Relaxed structures from a DFT study of the Σ51 (117)[1-10] symmetric tilt grain boundary in fluorite NiSi2

They can include metastable forms and reference structures, such as a clean host or a free molecule. Learned potentials proposed many of the starting structures, and made any amorphous part.

The cleaved cell (32 Ni and 64 Si atoms), relaxed in r2SCAN:
96
Lattice="3.8085 0 0 1.9043 13.5992 0 0 0 38.2469" pbc="T T F"
Si 4.761 7.026 6.407
Si 0.953 4.792 7.13
Si 2.857 7.886 7.437
Si 4.761 11.657 7.997
Ni 2.857 4.079 8.224
Si 2.857 10.113 8.266
Ni 2.857 0.16 9.019
Si 2.857 6.176 9.143
Si 0.953 4.158 9.556
Ni 4.761 10.118 9.743
Si 2.857 2.334 9.75
Si 0.953 0.438 10.172
Ni 0.953 6.233 10.563
Si 4.761 12.199 10.604
Si 2.857 10.233 10.933
Ni 0.953 2.537 11.251
Si 4.761 8.417 11.264
Si 2.857 6.541 11.76
Ni 2.857 12.366 11.942
Si 0.953 4.664 12.166
Si 2.857 2.796 12.502
Ni 2.857 8.684 12.645
Si 0.953 0.893 12.844
Si 4.761 12.612 13.241
Ni 2.857 4.935 13.493
Si 2.857 10.776 13.642
Si 4.761 8.95 13.885
Ni 2.857 1.122 14.164
Si 2.857 7.119 14.343
Si 0.953 5.223 14.735
Ni 4.761 11.016 14.952
Si 2.857 3.251 15.099
Si 0.953 1.377 15.475
Ni 4.761 7.441 15.598
Si 4.761 13.142 15.929
Ni 0.953 3.502 16.321
Si 2.857 11.286 16.319
Si 4.761 9.514 16.781
Si 2.857 7.754 16.953
Si 0.953 5.652 17.161
Ni 2.857 13.411 17.161
Si 2.857 3.757 17.728
Si 0.953 1.958 18.075
Ni 2.857 9.864 18.108
Ni 2.857 5.961 18.281
Si 4.761 13.5 18.702
Ni 2.857 2.133 19.342
Si 2.857 12.023 19.303
Si 0.953 6.756 19.387
Si 4.761 9.126 19.378
Si 2.857 5.851 20.526
Ni 2.857 9.787 20.632
Si 0.953 1.899 20.666
Si 2.857 3.601 21.109
Ni 2.857 13.315 21.508
Si 2.857 7.724 21.9
Si 4.761 9.473 21.962
Ni 0.953 3.419 22.433
Si 2.857 11.252 22.414
Si 4.761 13.104 22.742
Si 0.953 1.289 23.192
Ni 4.761 7.489 23.201
Si 2.857 3.289 23.644
Ni 4.761 10.971 23.793
Si 0.953 5.226 23.889
Si 2.857 7.07 24.401
Ni 2.857 1.1 24.531
Si 4.761 8.937 24.89
Si 2.857 10.729 25.093
Ni 2.857 4.93 25.289
Si 4.761 12.592 25.437
Si 0.953 0.885 25.837
Si 2.857 2.776 26.184
Ni 2.857 8.648 26.153
Si 0.953 4.687 26.571
Ni 2.857 12.338 26.741
Si 2.857 6.493 27.021
Si 4.761 8.386 27.433
Ni 0.953 2.553 27.469
Si 2.857 10.257 27.81
Si 4.761 12.094 28.074
Ni 0.953 6.25 28.259
Si 0.953 0.397 28.399
Si 2.857 2.275 28.802
Ni 4.761 10.006 29.042
Si 0.953 4.136 29.295
Ni 2.857 0.136 29.614
Si 2.857 5.946 29.685
Si 4.761 7.853 30.058
Ni 2.857 3.79 30.433
Si 2.857 9.768 30.487
Si 4.761 11.646 30.741
Ni 2.857 7.633 31.142
Si 0.953 0.11 31.186
Si 2.857 1.713 31.372
Ni 2.857 11.563 31.84

The cleaved cell (32 Ni and 64 Si atoms), relaxed in r2SCAN:
96
Lattice="3.8085 0 0 1.9043 13.5992 0 0 0 38.2469" pbc="T T F"
Si 4.761 7 6.69
Ni 2.857 11.924 7.577
Si 0.953 0.531 7.669
Si 0.953 4.866 7.66
Si 2.857 1.93 7.806
Si 2.857 7.71 7.873
Si 4.761 11.524 8.537
Ni 2.857 4.035 8.687
Si 2.857 9.902 8.768
Ni 2.857 0.198 9.492
Si 2.857 6.155 9.685
Si 0.953 4.2 10.059
Ni 4.761 10.049 10.236
Si 2.857 2.364 10.307
Si 0.953 0.377 10.729
Ni 0.953 6.226 11.088
Si 4.761 12.16 11.084
Si 2.857 10.199 11.422
Ni 0.953 2.51 11.701
Si 4.761 8.399 11.796
Si 2.857 6.542 12.273
Ni 2.857 12.328 12.437
Si 0.953 4.641 12.67
Si 2.857 2.781 13.005
Ni 2.857 8.672 13.162
Si 0.953 0.866 13.336
Si 4.761 12.591 13.731
Ni 2.857 4.908 13.988
Si 2.857 10.758 14.145
Si 4.761 8.945 14.394
Ni 2.857 1.109 14.652
Si 2.857 7.096 14.852
Si 0.953 5.206 15.24
Ni 4.761 11.011 15.451
Si 2.857 3.235 15.612
Si 0.953 1.361 15.979
Ni 4.761 7.426 16.094
Si 4.761 13.133 16.436
Ni 0.953 3.489 16.825
Si 2.857 11.279 16.817
Si 4.761 9.499 17.279
Si 2.857 7.734 17.456
Si 0.953 5.642 17.662
Ni 2.857 13.403 17.666
Si 2.857 3.737 18.235
Si 0.953 1.941 18.583
Ni 2.857 9.848 18.597
Ni 2.857 5.944 18.781
Si 4.761 13.48 19.211
Si 2.857 12.007 19.816
Ni 2.857 2.114 19.852
Si 0.953 6.749 19.883
Si 4.761 9.117 19.874
Si 2.857 5.842 21.023
Ni 2.857 9.775 21.126
Si 0.953 1.898 21.173
Si 2.857 3.596 21.609
Ni 2.857 13.312 22.003
Si 2.857 7.717 22.391
Si 4.761 9.467 22.458
Ni 0.953 3.417 22.933
Si 2.857 11.249 22.905
Si 4.761 13.098 23.244
Si 0.953 1.284 23.694
Ni 4.761 7.474 23.688
Si 2.857 3.277 24.149
Ni 4.761 10.974 24.283
Si 0.953 5.217 24.396
Si 2.857 7.062 24.894
Ni 2.857 1.09 25.015
Si 4.761 8.937 25.364
Si 2.857 10.738 25.591
Ni 2.857 4.921 25.782
Si 4.761 12.596 25.937
Si 0.953 0.883 26.332
Ni 2.857 8.643 26.628
Si 2.857 2.753 26.684
Si 0.953 4.66 27.056
Ni 2.857 12.367 27.239
Si 2.857 6.49 27.504
Ni 0.953 2.524 27.932
Si 4.761 8.374 27.909
Si 2.857 10.27 28.265
Si 4.761 12.119 28.572
Ni 0.953 6.231 28.735
Si 0.953 0.408 29.008
Si 2.857 2.213 29.365
Ni 4.761 10.01 29.47
Si 0.953 4.093 29.744
Ni 2.857 0.078 30.156
Si 2.857 6.001 30.183
Si 4.761 7.863 30.475
Ni 2.857 3.869 30.846
Si 2.857 9.987 31.022
Si 4.761 11.621 31.169
Ni 2.857 7.794 31.556
